Relaxed point defects in CuAlO2 (R-3m)

Each is one defect in a periodic cell, named by the atoms that it adds and removes. Nearby atoms may have rearranged, and its site needn't be the most stable one. Unless it was free, the lattice is the bulk crystal's, which may come from another functional.

One interstitial Cu atom (Al20Cu21O40, charge -1), loosely relaxed in r2SCAN:
81
Lattice="0 9.8551 0 7.1123 4.1063 -5.6476 -7.1123 4.1063 -5.6476" pbc="T T T"
Cu -0.005 13.141 -11.286
O 0.018 8.167 -9.47
O -1.439 10.71 -9.48
O 1.419 10.667 -9.438
O -0.014 13.147 -9.426
O -1.437 15.58 -9.418
O 1.409 15.581 -9.414
Al -0.017 9.834 -8.578
Al -1.449 7.372 -8.476
Al 1.403 7.371 -8.466
Al -2.87 9.839 -8.499
Al 2.827 9.832 -8.453
Al -1.442 12.314 -8.475
Al 1.403 12.314 -8.468
Al -2.868 14.763 -8.477
Al -0.019 14.776 -8.451
Al 2.826 14.774 -8.452
O -1.441 9.025 -7.704
O -2.881 6.519 -7.545
O -0.02 6.563 -7.517
O 2.818 6.564 -7.502
O -4.302 9.031 -7.525
O 1.413 9.018 -7.537
O 4.242 8.998 -7.495
O -2.858 11.48 -7.528
O -0.011 11.51 -7.543
O 2.809 11.477 -7.485
O -4.275 13.943 -7.497
O -1.441 13.947 -7.5
O 1.395 13.962 -7.49
O 4.209 13.975 -7.451
Cu -0.748 9.837 -6.044
Cu -2.988 6.253 -5.654
Cu 5.653 6.606 -5.664
Cu -1.445 4.096 -5.635
Cu 4.192 4.101 -5.625
Cu 1.411 4.172 -5.631
Cu -5.672 6.577 -5.643
Cu 2.797 6.583 -5.642
Cu -0.101 6.671 -5.634
Cu -4.339 9.045 -5.638
Cu 1.459 8.988 -5.635
Cu 4.233 9.006 -5.637
Cu -2.778 11.368 -5.639
Cu 5.68 11.436 -5.609
Cu -5.685 11.456 -5.626
Cu 2.786 11.461 -5.63
Cu 0.137 11.86 -5.606
Cu -7.08 13.932 -5.647
Cu -4.283 13.888 -5.64
Cu -2.087 8.29 -5.285
O -4.279 4.079 -3.782
O -1.443 4.091 -3.769
O 1.392 4.099 -3.773
O 4.209 4.067 -3.8
O 2.818 6.563 -3.783
O 4.247 9.026 -3.777
O -2.864 11.475 -3.753
O 2.809 11.47 -3.78
O -2.874 6.527 -3.736
O -0.027 6.558 -3.747
O -4.296 9.021 -3.74
O 1.419 9.008 -3.747
O -0.001 11.52 -3.715
O -1.442 9.011 -3.57
Al -2.867 3.262 -2.822
Al -0.016 3.274 -2.79
Al 2.823 3.27 -2.812
Al -1.444 5.726 -2.799
Al 1.399 5.738 -2.818
Al -0.015 8.199 -2.774
Al 2.828 8.196 -2.805
Al -1.434 10.664 -2.796
Al 1.405 10.663 -2.811
Al -2.868 8.201 -2.71
O -1.452 2.459 -1.853
O 1.423 2.465 -1.842
O -0.02 4.908 -1.85
O -1.447 7.327 -1.795
O 1.41 7.37 -1.838
O 0.02 9.861 -1.823

One interstitial Cu atom (Al38Cu39O76, charge +1), relaxed in r2SCAN:
153
Lattice="-9.9572 -7.3913 0 1.4225 -12.3188 0 -1.4225 -5.7488 11.2953" pbc="T T T"
Cu -7.121 -17.249 0.005
Cu -8.537 -14.782 0.002
Cu -5.698 -14.78 0.007
Cu -7.113 -12.317 0.002
Cu -4.27 -12.31 0.006
Cu -1.418 -12.312 0.006
Cu 1.422 -12.318 0.001
Cu 0.002 -9.852 0.004
Cu -5.692 -9.843 0.004
Cu -2.837 -9.849 0.001
Cu -7.109 -7.396 0.003
Cu -4.273 -7.39 0.003
Cu -1.419 -7.39 0.002
Cu -5.695 -4.925 0.003
Cu -2.839 -4.933 0.007
Cu 0.005 -4.933 0.007
Cu -1.416 -2.466 0.006
O -8.537 -19.708 1.864
O -7.114 -17.244 1.867
O -4.268 -17.232 1.861
O -8.535 -14.782 1.865
O -5.692 -14.776 1.868
O -2.844 -14.779 1.86
O -7.114 -12.318 1.865
O -4.268 -12.317 1.867
O -1.42 -12.321 1.866
O -8.547 -9.861 1.859
O -5.691 -9.85 1.868
O -2.833 -9.861 1.86
O 0.004 -9.855 1.866
O -7.11 -7.392 1.868
O -4.27 -7.392 1.868
O -1.419 -7.391 1.865
O -2.843 -4.926 1.867
O -0.003 -4.932 1.868
O -1.425 -2.465 1.866
Al -8.534 -18.067 2.829
Al -5.693 -18.063 2.813
Al -7.115 -15.599 2.823
Al -4.267 -15.596 2.821
Al -8.536 -13.144 2.822
Al -5.692 -13.136 2.83
Al -2.844 -13.142 2.821
Al -0.002 -13.14 2.822
Al -9.962 -10.68 2.822
Al -7.115 -10.679 2.812
Al -4.266 -10.678 2.813
Al -1.417 -10.678 2.822
Al -8.541 -8.211 2.812
Al -5.69 -8.211 2.848
Al -2.839 -8.211 2.812
Al 0.004 -8.213 2.821
Al -1.422 -5.751 2.829
Al -4.265 -5.744 2.813
Al -2.844 -3.282 2.821
O -7.11 -18.889 3.788
O -8.532 -16.424 3.791
O -5.694 -16.413 3.789
O -2.841 -16.413 3.789
O -7.114 -13.959 3.792
O -4.267 -13.958 3.79
O -1.423 -13.961 3.79
O -8.542 -11.507 3.789
O -5.691 -11.492 3.789
O -2.838 -11.505 3.789
O 0.002 -11.499 3.791
O -9.968 -9.036 3.79
O -7.141 -9.048 3.776
O -4.239 -9.047 3.776
O -1.41 -9.035 3.79
O -2.847 -6.571 3.787
O 0 -6.573 3.791
O -5.69 -6.536 3.777
O -1.425 -4.107 3.79
Cu -8.625 -21.353 5.649
Cu -7.101 -18.894 5.647
Cu -4.268 -18.376 5.602
Cu -8.529 -16.421 5.649
Cu -5.737 -16.344 5.649
Cu -2.797 -16.346 5.648
Cu -9.956 -13.965 5.649
Cu -7.118 -13.958 5.65
Cu -4.27 -13.953 5.65
Cu -1.423 -13.96 5.649
Cu -8.58 -11.578 5.649
Cu -2.798 -11.577 5.649
Cu -5.692 -11.48 5.648
Cu 0.007 -11.499 5.65
Cu -7.556 -9.288 5.601
Cu -3.816 -9.292 5.6
Cu -1.328 -9.033 5.65
Cu -2.857 -6.578 5.647
Cu -1.426 -4.111 5.649
Cu -5.685 -8.215 6.136
O -8.544 -21.354 7.511
O -9.955 -18.889 7.511
O -7.108 -18.89 7.512
O -4.268 -18.864 7.503
O -8.533 -16.424 7.51
O -5.693 -16.414 7.511
O -2.842 -16.415 7.51
O -0.002 -16.426 7.51
O -9.958 -13.962 7.51
O -7.113 -13.958 7.51
O -4.268 -13.957 7.511
O -1.422 -13.96 7.51
O -8.542 -11.504 7.511
O -5.691 -11.49 7.512
O -2.838 -11.502 7.511
O -7.134 -9.045 7.503
O -4.246 -9.045 7.504
O -1.413 -9.036 7.511
O -2.849 -6.573 7.511
Al -7.131 -22.183 8.49
Al -8.539 -19.71 8.474
Al -5.713 -19.696 8.502
Al -9.95 -17.247 8.479
Al -7.114 -17.239 8.475
Al -4.268 -17.224 8.489
Al -1.42 -17.242 8.473
Al -8.535 -14.781 8.476
Al -5.692 -14.774 8.479
Al -2.844 -14.776 8.478
Al -0.005 -14.785 8.479
Al -9.963 -12.324 8.479
Al -7.116 -12.322 8.474
Al -4.265 -12.321 8.474
Al -1.418 -12.32 8.48
Al -5.69 -9.88 8.503
Al -2.827 -9.865 8.49
Al -4.245 -7.377 8.503
Al -1.417 -7.392 8.473
O -8.541 -22.999 9.437
O -9.957 -20.532 9.434
O -7.117 -20.536 9.437
O -8.53 -18.068 9.432
O -5.688 -18.059 9.436
O -2.847 -18.06 9.436
O -9.955 -15.604 9.431
O -7.112 -15.599 9.434
O -4.268 -15.594 9.434
O -1.424 -15.603 9.434
O -8.538 -13.14 9.434
O -5.691 -13.133 9.432
O -2.843 -13.138 9.434
O -7.12 -10.676 9.434
O -4.26 -10.677 9.436
O -1.415 -10.678 9.438
O -5.69 -8.211 9.409
O -2.84 -8.217 9.436
O -1.427 -5.752 9.432
Cu -4.268 -20.528 11.29
Cu -9.961 -15.607 11.294
